Relaxed point defects in ThZrC2 (R-3m)

Each is one defect in a periodic cell, named by the atoms that it adds and removes. Nearby atoms may have rearranged, and its site needn't be the most stable one. Unless it was free, the lattice is the bulk crystal's, which may come from another functional.

One C vacancy (C23Th12Zr12, net moment 0.8 μB), relaxed in r2SCAN:
47
Lattice="-7.0944 2.048 -5.9029 -8.868 -5.1199 -11.8059 -10.6416 -6.1439 0" pbc="T T T"
Zr -19.54 -7.206 -14.761
Zr -14.021 -4.184 -14.816
C -19.518 -9.203 -13.429
C -17.727 -6.112 -13.419
C -14.177 -6.137 -13.433
C -12.442 -3.071 -13.437
Th -21.291 -8.196 -11.833
Th -17.729 -8.182 -11.834
Th -12.414 -5.12 -11.812
Th -15.96 -5.121 -11.736
Th -8.866 -5.119 -11.741
C -15.943 -7.071 -10.251
C -19.525 -7.193 -10.157
C -12.39 -7.154 -10.158
C -14.199 -4.088 -10.185
C -17.718 -10.229 -10.139
C -10.638 -4.097 -10.13
Zr -14.237 -6.151 -8.858
Zr -10.807 -6.239 -8.91
Zr -8.861 -2.883 -8.913
Zr -16.017 -9.247 -8.846
Zr -17.739 -6.082 -8.843
Zr -12.379 -3.097 -8.845
C -14.21 -8.204 -7.544
C -15.955 -5.134 -7.526
C -12.383 -5.128 -7.516
C -7.107 -2.072 -7.534
C -10.63 -2.041 -7.53
Th -15.97 -7.172 -5.93
Th -12.424 -7.173 -5.922
Th -14.177 -4.095 -5.931
Th -8.867 -1.023 -5.909
Th -10.642 -4.094 -5.833
Th -7.074 -4.084 -5.8
C -10.67 -6.16 -4.281
C -14.219 -6.145 -4.254
C -12.322 -3.104 -4.348
C -8.866 -3.084 -4.283
C -5.379 -3.106 -4.331
C -7.094 0.004 -4.227
Zr -12.362 -5.153 -2.94
Zr -8.837 -5.102 -2.917
Zr -7.098 -2.004 -2.942
Zr -3.537 -2.042 -2.948
C -7.114 -4.107 -1.605
C -1.752 -1.011 -1.627
Th -5.325 -3.074 -0.018
